Relaxed point defects in LuVO4 (I41/amd)

Each is one defect in a periodic cell, named by the atoms that it adds and removes. Nearby atoms may have rearranged, and its site needn't be the most stable one. Unless it was free, the lattice is the bulk crystal's, which may come from another functional.

Lu in place of one O atom (Lu13O47V12, charge +2, atomic moments summing to 0.9 μB), loosely relaxed in r2SCAN:
72
Lattice="7.0156 -7.0156 0 3.5078 -3.5078 9.3226 -3.5078 -10.5234 3.1075" pbc="T T T"
V 3.288 -5.419 0.732
Lu -0.025 -1.792 0.718
O 0.013 -3.959 1.198
O 3.42 -3.885 1.759
O 3.597 -11.004 1.874
O 3.405 -6.606 1.956
Lu 3.461 -8.741 2.295
V 0.065 -5.248 2.312
O 3.38 -13.645 2.372
O 1.29 -8.77 2.797
O 5.637 -8.751 2.794
O -1.318 -8.694 2.765
O 1.237 -1.708 2.78
O -1.331 -12.202 3.44
O 1.364 -5.178 3.404
O 5.788 -12.26 3.45
O 1.325 -12.233 3.488
Lu 3.523 -5.214 3.828
Lu 3.761 -11.896 3.945
V -0.021 -8.716 3.893
V 6.944 -8.725 3.889
O 3.637 -17.141 4.145
Lu 1.935 -14.233 4.242
O 3.378 -9.911 4.287
O 3.496 -7.335 4.41
O 6.987 -10.051 4.968
O -0.055 -10.021 5.016
O 0.006 -7.405 4.979
O 6.961 -7.422 5.018
Lu 7.092 -12.249 5.445
V 3.641 -16.141 5.541
Lu -0.153 -12.167 5.48
V 3.44 -8.648 5.465
O 2.282 -12.542 5.749
O 4.888 -5.263 5.766
O 4.873 -12.171 5.926
O 2.245 -5.282 5.854
O 2.119 -15.572 6.11
O 4.801 -8.777 6.45
O 2.16 -8.7 6.617
O 4.855 -15.789 6.711
V 3.584 -5.362 6.899
V 3.53 -12.347 6.986
Lu 6.997 -8.77 6.968
Lu 0.003 -8.755 7.067
O -0.026 -13.552 7.387
O 0.019 -10.952 7.441
O 7.085 -10.96 7.433
O 7.033 -13.602 7.473
O 3.368 -11.014 8.024
O 3.555 -6.644 8.035
O 3.549 -4.06 7.989
O 3.611 -13.616 8.105
V -0.004 -12.278 8.52
V 7.025 -12.268 8.538
Lu 3.461 -8.81 8.541
Lu 3.584 -15.781 8.648
O 5.625 -8.84 8.809
O 8.36 -8.772 9.091
O 5.724 -15.901 9.222
O 1.296 -9.022 9.201
O 5.717 -19.264 9.645
O 1.325 -12.316 9.605
O 8.323 -12.271 9.646
O 5.695 -12.249 9.625
Lu 3.522 -12.252 10.109
V 7.019 -15.97 10.306
O 3.502 -14.446 10.569
O 3.603 -10.083 10.556
O 3.507 -17.082 10.651
Lu 7.089 -19.505 11.527
V 3.492 -15.731 11.688

Lu in place of one O atom (Lu13O47V12, charge +4, atomic moments summing to 0.9 μB), loosely relaxed in r2SCAN:
72
Lattice="7.0156 -7.0156 0 3.5078 -3.5078 9.3226 -3.5078 -10.5234 3.1075" pbc="T T T"
V 3.318 -5.363 0.733
Lu -0.036 -1.87 0.661
O 0.095 -3.957 1.209
O 3.453 -6.612 1.85
O 3.538 -3.988 1.823
O 3.507 -11.016 1.85
O 3.486 -13.657 2.317
Lu 3.422 -8.78 2.273
V 0.043 -5.271 2.316
O 1.116 -1.169 2.6
O 5.64 -8.88 2.743
O -1.297 -8.77 2.703
O 1.29 -8.678 2.787
O -1.294 -12.328 3.446
O 5.77 -12.178 3.446
O 1.365 -5.277 3.387
O 1.361 -12.492 3.514
V 6.932 -8.729 3.819
Lu 3.674 -11.912 3.894
V -0.03 -8.721 3.869
Lu 3.525 -5.223 3.92
O 3.496 -16.29 4.262
O 3.378 -9.914 4.28
O 3.567 -7.347 4.358
Lu 2.2 -14.525 4.589
O 6.737 -7.257 4.7
O 7.163 -9.976 4.946
O 0.055 -10.045 4.96
O -0.074 -7.421 4.979
Lu 7.064 -12.261 5.429
Lu -0.11 -12.163 5.421
V 3.499 -8.643 5.442
O 2.284 -12.633 5.787
O 4.851 -12.168 5.882
O 2.218 -5.252 5.887
O 4.829 -5.129 5.883
V 3.666 -16.758 5.988
O 2.223 -15.676 6.415
O 4.863 -8.781 6.434
O 2.214 -8.654 6.584
O 4.901 -15.91 6.718
V 3.554 -12.329 6.992
Lu 7.011 -8.8 6.982
Lu 0.075 -8.734 7.029
V 3.522 -5.277 6.977
O -0.213 -13.525 7.31
O 7.075 -10.95 7.427
O 0.057 -10.946 7.386
O 6.996 -13.588 7.45
O 3.367 -10.989 8
O 3.553 -6.622 8.036
O 3.69 -13.592 8.117
O 3.468 -4.026 8.168
V -0.033 -12.267 8.456
V 7.013 -12.271 8.53
Lu 3.422 -8.808 8.537
Lu 3.51 -15.689 8.703
O 5.612 -8.901 8.892
O 1.263 -8.936 9.122
O 8.271 -8.709 9.104
O 5.678 -15.973 9.221
O 1.325 -12.41 9.499
O 5.711 -19.175 9.615
O 8.315 -12.292 9.639
O 5.691 -12.235 9.621
Lu 3.524 -12.272 10.112
V 7 -15.976 10.262
O 3.493 -10.088 10.541
O 3.447 -17.124 10.554
O 3.582 -14.492 10.667
Lu 7.141 -19.419 11.422
V 3.549 -15.855 11.698

Lu in place of one V atom (Lu13O48V11, charge -2), loosely relaxed in r2SCAN:
72
Lattice="7.0156 -7.0156 0 3.5078 -3.5078 9.3226 -3.5078 -10.5234 3.1075" pbc="T T T"
Lu -0.017 -1.735 0.741
V 3.509 -5.255 0.774
O -0.003 -3.958 1.271
O 3.535 -6.579 1.856
O 3.533 -3.937 1.864
O 3.6 -10.924 1.956
Lu 3.526 -8.762 2.348
V -0.009 -5.29 2.324
O -1.271 -8.76 2.753
O 1.344 -8.771 2.802
O 5.712 -8.745 2.789
O 1.331 -1.738 2.808
O -1.317 -12.336 3.429
O 1.309 -12.224 3.426
O 1.319 -5.298 3.376
O 5.718 -12.28 3.452
Lu 3.517 -12.31 3.85
V 0.01 -8.778 3.878
V 7.024 -8.779 3.89
Lu 3.537 -5.275 3.918
O 3.553 -17.224 4.007
O 3.482 -14.362 4.026
O 3.515 -7.476 4.313
O 3.55 -10.093 4.392
O -0.023 -10.1 4.961
O 7.009 -10.111 4.969
O -0.026 -7.464 4.976
O 7.006 -7.495 5.012
Lu 3.515 -15.802 5.435
Lu 0.002 -12.279 5.436
Lu 7.007 -12.295 5.419
V 3.534 -8.763 5.443
O 2.154 -5.362 5.808
O 2.183 -12.307 5.903
O 4.825 -12.31 5.913
O 4.818 -5.368 6.066
O 2.2 -8.765 6.493
O 4.833 -8.734 6.571
O 2.082 -15.756 6.853
O 4.941 -15.815 6.862
V 3.5 -12.278 6.994
Lu -0.023 -8.756 7.027
Lu 7.015 -8.763 6.996
V 3.418 -5.334 6.986
O 7.022 -13.563 7.446
O 0.056 -10.964 7.443
O 7.007 -10.948 7.443
O -0.054 -13.59 7.45
O 3.369 -3.934 7.9
O 3.506 -13.553 8.129
O 3.504 -10.94 8.058
O 3.414 -6.594 8.167
V -0.003 -12.274 8.539
V 6.994 -12.258 8.545
Lu 3.498 -8.76 8.545
Lu 3.502 -15.783 8.554
O 1.332 -8.685 8.925
O 5.68 -8.771 9.03
O 8.294 -8.774 8.965
O 5.687 -15.66 9.186
O 5.679 -19.245 9.605
O 1.325 -12.31 9.615
O 5.682 -12.267 9.645
O 8.298 -12.278 9.646
V 7.086 -15.698 10.104
Lu 3.497 -12.28 10.096
O 3.476 -10.098 10.52
O 3.543 -17.115 10.584
O 3.462 -14.451 10.592
O 7.117 -17.096 11.028
Lu 7.017 -19.29 11.645
V 3.502 -15.786 11.658

V in place of one O atom (Lu12O47V13, charge +1, atomic moments summing to 1.7 μB), loosely relaxed in r2SCAN:
72
Lattice="7.0156 -7.0156 0 3.5078 -3.5078 9.3226 -3.5078 -10.5234 3.1075" pbc="T T T"
Lu 0.005 -1.763 0.719
V 3.373 -5.317 0.796
O 0.062 -3.946 1.229
O 3.526 -10.972 1.876
O 3.426 -6.595 1.937
O 3.377 -3.885 1.958
Lu 3.468 -8.755 2.31
V 0.041 -5.265 2.305
O 5.649 -8.774 2.756
O -1.313 -8.72 2.779
O 1.299 -8.737 2.798
O 1.242 -1.706 2.766
O -1.269 -12.255 3.427
O 5.75 -12.267 3.419
O 1.316 -5.259 3.44
O 1.395 -12.587 3.488
Lu 3.643 -12.132 3.855
V -0.011 -8.744 3.893
V 6.943 -8.742 3.86
Lu 3.478 -5.256 3.89
O 3.665 -17.121 4.213
O 3.376 -10.069 4.32
O 3.513 -7.442 4.345
V 1.84 -14.313 4.623
O 6.93 -7.405 4.937
O -0.006 -10.073 4.981
O 6.983 -10.058 4.957
O -0.024 -7.437 4.993
Lu 7.036 -12.261 5.439
V 3.443 -8.754 5.424
V 3.599 -15.948 5.456
Lu -0.129 -12.213 5.527
O 2.17 -12.587 5.84
O 4.868 -5.255 5.811
O 4.806 -12.265 5.885
O 2.213 -5.312 5.894
O 2.069 -15.554 6.218
O 4.788 -8.823 6.464
O 2.16 -8.709 6.547
O 4.819 -15.685 6.657
Lu 6.959 -8.751 6.921
V 3.563 -5.304 6.94
V 3.484 -12.358 6.985
Lu -0.011 -8.742 7.035
O 7.068 -10.926 7.438
O -0.095 -13.572 7.506
O 7.001 -13.568 7.457
O -0.007 -10.951 7.455
O 3.378 -10.994 7.989
O 3.532 -3.984 8.016
O 3.572 -6.596 8.064
O 3.565 -13.59 8.166
V 7.019 -12.244 8.536
Lu 3.538 -8.786 8.505
Lu 3.585 -15.762 8.621
V -0.041 -12.255 8.576
O 5.729 -8.727 8.821
O 1.353 -8.78 9.042
O 5.746 -15.883 9.089
O 8.506 -8.598 9.318
O 1.309 -12.299 9.624
O 8.332 -12.261 9.626
O 5.694 -12.227 9.628
O 5.673 -19.237 9.706
Lu 3.506 -12.273 10.12
V 7.078 -15.844 10.157
O 3.474 -17.093 10.546
O 3.583 -10.075 10.505
O 3.653 -14.483 10.655
O 7.127 -17.117 11.329
Lu 7.035 -19.364 11.599
V 3.571 -15.839 11.691

V in place of one O atom (Lu12O47V13, charge +3, atomic moments summing to 1.8 μB), loosely relaxed in r2SCAN:
72
Lattice="7.0156 -7.0156 0 3.5078 -3.5078 9.3226 -3.5078 -10.5234 3.1075" pbc="T T T"
Lu -0.005 -1.78 0.714
V 3.389 -5.273 0.8
O 0.075 -3.96 1.207
O 3.537 -10.985 1.865
O 3.387 -6.574 1.852
O 3.358 -3.894 1.914
Lu 3.452 -8.78 2.284
V 0.052 -5.273 2.295
O 5.63 -8.752 2.734
O 1.221 -1.698 2.735
O -1.322 -8.726 2.784
O 1.291 -8.732 2.792
O 1.526 -15.522 3.262
O -1.249 -12.256 3.439
O 5.772 -12.262 3.424
O 1.337 -5.26 3.42
O 1.424 -12.639 3.52
Lu 3.687 -12.092 3.836
V 6.923 -8.73 3.832
V -0.012 -8.733 3.894
Lu 3.45 -5.262 3.946
O 3.665 -17.089 4.242
O 3.379 -10.051 4.309
O 3.515 -7.434 4.311
V 1.823 -14.238 4.7
O 6.966 -10.047 4.927
O 6.921 -7.394 4.916
O 0 -10.051 5
O -0.038 -7.427 4.987
Lu 7.052 -12.258 5.438
V 3.443 -8.732 5.413
V 3.605 -15.933 5.47
Lu -0.169 -12.145 5.546
O 2.173 -12.661 5.833
O 4.874 -5.241 5.809
O 4.808 -12.266 5.891
O 2.231 -5.305 5.906
O 2.016 -15.525 6.132
O 4.771 -8.803 6.48
O 2.161 -8.697 6.537
O 4.802 -15.696 6.651
Lu 6.935 -8.778 6.844
V 3.505 -12.377 6.997
Lu 0.004 -8.728 7.036
V 3.581 -5.302 6.957
O 7.001 -13.56 7.448
O 7.072 -10.913 7.427
O -0.12 -13.559 7.466
O -0.03 -10.949 7.476
O 3.37 -11.011 7.979
O 3.598 -6.603 8.065
O 3.544 -3.993 8.052
O 3.589 -13.615 8.16
V 7.015 -12.236 8.526
Lu 3.507 -8.794 8.502
V -0.062 -12.268 8.577
Lu 3.597 -15.781 8.677
O 5.767 -8.818 8.867
O 1.346 -8.804 9.028
O 5.751 -15.902 9.094
O 1.301 -12.324 9.607
O 5.688 -12.23 9.618
O 8.326 -12.25 9.62
O 5.67 -19.257 9.739
Lu 3.511 -12.279 10.125
V 7.084 -15.867 10.155
O 3.571 -10.084 10.498
O 3.469 -17.133 10.59
O 3.674 -14.514 10.672
O 7.133 -17.125 11.352
Lu 7.076 -19.376 11.565
V 3.588 -15.86 11.713

V in place of one O atom (Lu12O47V13, charge +5, atomic moments summing to 1.8 μB), loosely relaxed in r2SCAN:
72
Lattice="7.0156 -7.0156 0 3.5078 -3.5078 9.3226 -3.5078 -10.5234 3.1075" pbc="T T T"
V 3.486 -5.474 0.769
Lu -0.05 -1.84 0.862
O -0.041 -4.016 1.253
O 3.72 -3.845 1.457
O 3.556 -11.034 1.915
O 3.53 -6.541 2.084
Lu 3.461 -8.8 2.404
V -0.018 -5.307 2.377
O 1.101 -8.853 2.775
O 5.66 -8.727 2.845
O 1.277 -1.739 2.82
V 1.522 -14.049 3.176
O 5.694 -12.374 3.474
O -1.329 -12.101 3.514
O 1.343 -12.089 3.504
O -1.749 -8.561 3.478
O 1.296 -5.202 3.49
V 6.98 -8.709 3.925
Lu 3.62 -12.097 4.016
V -0.021 -8.706 4.035
Lu 3.351 -5.324 4.032
O 3.467 -10.015 4.359
O 3.328 -17.051 4.464
O 2.999 -14.389 4.499
O 3.387 -7.457 4.457
V 4.107 -15.666 4.925
O 6.95 -10.056 4.987
O -0.033 -10.021 5.101
O 0.191 -7.431 5.1
O 7.001 -7.419 5.088
Lu -0.035 -12.211 5.518
Lu 7.045 -12.232 5.51
V 3.455 -8.765 5.545
O 4.873 -5.359 5.801
O 4.834 -12.361 5.905
O 2.189 -12.133 5.929
O 2.244 -5.278 6.003
O 4.665 -15.71 6.534
O 4.796 -8.768 6.594
O 2.169 -8.837 6.68
Lu 6.965 -8.865 6.941
V 3.504 -12.292 6.994
V 3.618 -5.389 7.019
Lu 0.019 -8.78 7.126
O 0.103 -13.639 7.316
O 7.051 -13.633 7.538
O -0.047 -11.007 7.507
O 7.019 -11.001 7.471
O 3.408 -13.638 8.045
O 3.599 -11.014 8.127
O 3.597 -6.687 8.104
O 3.655 -4.115 8.178
Lu 3.57 -15.759 8.548
V 0.053 -12.379 8.494
V 7.043 -12.305 8.597
Lu 3.454 -8.851 8.621
O 8.367 -8.955 8.947
O 5.683 -15.749 9.078
O 5.674 -9.002 9.073
O 1.258 -8.999 9.171
O 5.727 -19.489 9.554
O 1.331 -12.334 9.684
O 5.742 -12.306 9.725
O 8.336 -12.244 9.707
Lu 3.589 -12.279 9.984
V 6.948 -15.887 10.212
O 3.398 -14.489 10.499
O 3.487 -10.17 10.661
O 3.734 -17.227 11.041
Lu 7.003 -19.564 11.403
O 6.634 -17.228 11.377
V 3.454 -15.623 11.748

V in place of one O atom (Lu12O47V13, charge +7), loosely relaxed in r2SCAN:
72
Lattice="7.0156 -7.0156 0 3.5078 -3.5078 9.3226 -3.5078 -10.5234 3.1075" pbc="T T T"
V 3.443 -5.312 0.822
Lu -0.088 -1.955 0.794
O -0.071 -4.105 1.148
O 3.616 -11.008 1.901
O 3.603 -6.527 1.944
Lu 3.416 -8.753 2.347
V 0.092 -5.357 2.291
O 3.183 -13.626 2.426
O 1.119 -8.931 2.749
O 5.593 -8.911 2.806
O 1.223 -1.838 2.784
O 1.504 -5.168 3.213
O -1.682 -8.432 3.344
O 1.318 -12.295 3.437
O 5.91 -12.382 3.534
O -1.352 -12.281 3.497
V 6.91 -8.801 3.871
V -0.021 -8.622 3.936
V 1.961 -13.955 3.962
Lu 3.922 -11.877 3.963
Lu 3.462 -5.242 4.023
O 3.277 -9.949 4.351
O 3.425 -7.394 4.385
O 3.527 -17.242 4.526
O 3.33 -14.657 4.718
O 0.326 -14.343 4.861
V 4.56 -16.081 5.033
O 6.931 -10.088 5.003
O 6.88 -7.464 4.96
O 0.299 -7.386 5.002
O -0.584 -9.881 5.084
Lu 7.1 -12.221 5.546
Lu -0.168 -12.129 5.532
V 3.379 -8.678 5.509
O 2.222 -12.606 5.563
O 4.849 -5.285 5.815
O 2.257 -5.216 5.911
O 4.851 -12.264 5.971
O 2.085 -8.773 6.639
O 4.71 -8.824 6.567
O 4.7 -15.855 6.695
V 3.432 -12.454 6.9
Lu 6.891 -8.789 6.867
V 3.573 -5.346 7.006
Lu -0.006 -8.701 7.239
O 0.02 -13.529 7.384
O -0.011 -10.937 7.449
O 7.008 -13.547 7.488
O 7.1 -10.891 7.518
O 3.499 -13.734 8.007
O 3.287 -11.131 7.957
O 3.509 -6.694 8.032
O 3.566 -4.089 8.188
V -0.017 -12.263 8.534
V 7.014 -12.231 8.588
Lu 3.416 -8.911 8.552
Lu 3.527 -15.878 8.661
O 5.7 -8.891 9.054
O 5.67 -15.769 9.216
O 1.214 -9.057 9.234
O 8.458 -8.498 9.224
O 5.683 -19.275 9.653
O 1.272 -12.296 9.701
O 5.688 -12.219 9.682
O 8.29 -12.243 9.707
Lu 3.537 -12.336 9.923
V 6.935 -15.934 10.32
O 3.435 -17.122 10.649
O 3.342 -14.472 10.586
O 3.544 -10.23 10.577
Lu 7.002 -19.516 11.46
V 3.387 -15.767 11.665

V in place of one O atom (Lu12O47V13, charge +2, atomic moments summing to 2.6 μB), loosely relaxed in r2SCAN:
72
Lattice="7.0156 -7.0156 0 3.5078 -3.5078 9.3226 -3.5078 -10.5234 3.1075" pbc="T T T"
O 5.007 -5.06 0.08
Lu 0.003 -1.77 0.715
V 3.413 -5.279 0.797
O 0.069 -3.955 1.213
O 3.535 -10.975 1.87
O 3.387 -6.575 1.874
O 3.389 -3.891 1.921
Lu 3.461 -8.765 2.291
V 0.047 -5.269 2.298
O 5.639 -8.761 2.743
O 1.235 -1.709 2.749
O -1.317 -8.722 2.777
O 1.296 -8.735 2.793
O -1.259 -12.256 3.437
O 5.759 -12.263 3.417
O 1.329 -5.253 3.426
O 1.404 -12.594 3.497
Lu 3.659 -12.117 3.843
V 6.934 -8.738 3.841
V -0.012 -8.734 3.89
Lu 3.461 -5.258 3.928
O 3.663 -17.107 4.225
O 3.384 -10.053 4.311
O 3.513 -7.434 4.323
V 1.862 -14.247 4.689
O 6.971 -10.052 4.942
O 6.928 -7.407 4.927
O -0.001 -10.055 4.993
O -0.028 -7.428 4.984
Lu 7.037 -12.26 5.435
V 3.445 -8.738 5.417
V 3.581 -15.967 5.485
Lu -0.145 -12.163 5.528
O 4.863 -5.248 5.819
O 2.166 -12.603 5.85
O 4.807 -12.258 5.882
O 2.217 -5.309 5.901
O 2.051 -15.58 6.225
O 4.777 -8.805 6.48
O 2.162 -8.704 6.539
O 4.813 -15.707 6.649
Lu 6.944 -8.769 6.876
V 3.497 -12.365 6.992
Lu -0.006 -8.731 7.033
V 3.565 -5.303 6.954
O 7.07 -10.92 7.43
O -0.114 -13.565 7.477
O 6.999 -13.561 7.451
O -0.024 -10.948 7.468
O 3.381 -11.001 7.991
O 3.533 -3.986 8.036
O 3.584 -6.602 8.068
O 3.583 -13.604 8.163
V 7.017 -12.239 8.531
Lu 3.519 -8.794 8.509
Lu 3.585 -15.773 8.643
V -0.055 -12.265 8.574
O 5.762 -8.798 8.867
O 1.348 -8.79 9.029
O 5.745 -15.888 9.089
O 1.302 -12.316 9.612
O 8.33 -12.254 9.621
O 5.692 -12.23 9.623
O 5.672 -19.254 9.726
Lu 3.51 -12.28 10.117
V 7.079 -15.851 10.151
O 3.571 -10.083 10.505
O 3.469 -17.122 10.567
O 3.658 -14.5 10.656
O 7.128 -17.122 11.328
Lu 7.062 -19.366 11.588
V 3.578 -15.852 11.697

V in place of one O atom (Lu12O47V13, charge +4, atomic moments summing to 1 μB), loosely relaxed in r2SCAN:
72
Lattice="7.0156 -7.0156 0 3.5078 -3.5078 9.3226 -3.5078 -10.5234 3.1075" pbc="T T T"
Lu -0.023 -1.804 0.709
V 3.389 -5.306 0.783
O 0.089 -3.97 1.196
O 3.397 -6.584 1.847
O 3.541 -10.993 1.859
O 3.4 -3.891 1.89
Lu 3.437 -8.786 2.279
V 0.069 -5.273 2.294
O 5.618 -8.759 2.728
O 1.205 -1.699 2.726
O -1.338 -8.723 2.807
O 1.278 -8.729 2.791
O 1.522 -15.508 3.24
O -1.253 -12.26 3.448
O 5.798 -12.246 3.433
O 1.365 -5.251 3.405
O 1.437 -12.637 3.508
V 6.907 -8.733 3.826
Lu 3.736 -12.016 3.851
V -0.016 -8.727 3.904
Lu 3.464 -5.248 3.951
O 3.652 -17.094 4.254
O 3.367 -10.01 4.303
O 3.52 -7.409 4.316
V 1.758 -14.168 4.605
O 6.958 -10.043 4.927
O 6.909 -7.382 4.894
O 0.006 -10.045 5.013
O -0.043 -7.423 4.998
Lu 7.073 -12.254 5.441
V 3.441 -8.7 5.421
V 3.593 -15.966 5.495
Lu -0.199 -12.117 5.569
O 2.214 -12.696 5.786
O 4.883 -5.231 5.802
O 4.823 -12.27 5.895
O 2.245 -5.295 5.903
O 2.024 -15.481 6.072
O 4.769 -8.792 6.482
O 2.164 -8.679 6.554
O 4.796 -15.746 6.653
Lu 6.933 -8.788 6.827
V 3.517 -12.388 6.998
V 3.592 -5.307 6.957
Lu 0.025 -8.722 7.055
O -0.115 -13.547 7.445
O 7.078 -10.912 7.426
O 6.999 -13.562 7.451
O -0.032 -10.94 7.482
O 3.36 -11.024 7.971
O 3.606 -13.63 8.148
O 3.602 -6.611 8.059
O 3.551 -4.007 8.064
V 7.009 -12.237 8.526
Lu 3.494 -8.8 8.506
V -0.06 -12.268 8.57
Lu 3.6 -15.789 8.702
O 5.764 -8.856 8.869
O 5.749 -15.926 9.128
O 1.339 -8.849 9.064
O 1.299 -12.325 9.608
O 8.316 -12.251 9.622
O 5.68 -12.23 9.616
O 5.673 -19.255 9.731
Lu 3.511 -12.27 10.131
V 7.079 -15.904 10.192
O 3.575 -10.087 10.503
O 3.448 -17.136 10.602
O 3.646 -14.513 10.673
Lu 7.087 -19.398 11.536
O 7.116 -17.131 11.451
V 3.565 -15.854 11.708

V in place of one O atom (Lu12O47V13, charge +6, atomic moments summing to 1 μB), loosely relaxed in r2SCAN:
72
Lattice="7.0156 -7.0156 0 3.5078 -3.5078 9.3226 -3.5078 -10.5234 3.1075" pbc="T T T"
V 3.456 -5.339 0.795
Lu -0.075 -1.954 0.793
O -0.036 -4.102 1.181
O 3.765 -3.854 1.745
O 3.59 -10.994 1.904
O 3.542 -6.526 1.968
Lu 3.435 -8.756 2.347
V 0.047 -5.36 2.33
O 3.212 -13.633 2.351
O 1.13 -8.933 2.761
O 5.614 -8.875 2.795
O 1.247 -1.864 2.799
O 1.29 -12.308 3.446
O -1.69 -8.45 3.351
O 1.376 -5.196 3.397
O 5.801 -12.383 3.489
O -1.362 -12.255 3.492
V 1.931 -14.035 3.921
V 6.928 -8.787 3.872
V -0.025 -8.64 3.944
Lu 3.791 -11.927 3.97
Lu 3.412 -5.24 4.004
O 3.315 -9.938 4.342
O 3.428 -7.386 4.402
O 3.553 -17.278 4.56
O 3.294 -14.692 4.755
V 4.531 -16.06 5.035
O 6.92 -10.075 5.002
O 6.912 -7.451 4.965
O 0.273 -7.399 5.013
O -0.552 -9.899 5.078
Lu 7.082 -12.217 5.504
Lu -0.13 -12.148 5.507
V 3.4 -8.679 5.513
O 2.216 -12.507 5.648
O 4.841 -5.279 5.789
O 4.849 -12.259 5.941
O 2.244 -5.212 5.946
O 2.105 -8.772 6.641
O 4.733 -8.805 6.568
O 4.735 -15.86 6.698
V 3.452 -12.414 6.913
Lu 6.918 -8.778 6.874
V 3.583 -5.336 7.002
Lu 0.004 -8.708 7.236
O 0.028 -13.546 7.376
O 0.022 -10.944 7.43
O 7.007 -13.549 7.479
O 7.088 -10.892 7.507
O 3.501 -13.715 8.012
O 3.351 -11.097 7.994
O 3.524 -6.68 8.043
O 3.583 -4.073 8.176
V 0.01 -12.27 8.509
V 7.024 -12.232 8.575
Lu 3.429 -8.895 8.565
Lu 3.534 -15.854 8.657
O 5.69 -8.878 9.049
O 8.439 -8.581 9.134
O 5.68 -15.785 9.205
O 1.237 -9.032 9.226
O 5.699 -19.286 9.608
O 1.296 -12.297 9.683
O 5.707 -12.22 9.684
O 8.308 -12.237 9.687
Lu 3.558 -12.332 9.927
V 6.951 -15.924 10.316
O 3.428 -17.115 10.649
O 3.364 -14.463 10.583
O 3.546 -10.231 10.616
Lu 7.009 -19.488 11.431
V 3.389 -15.758 11.669
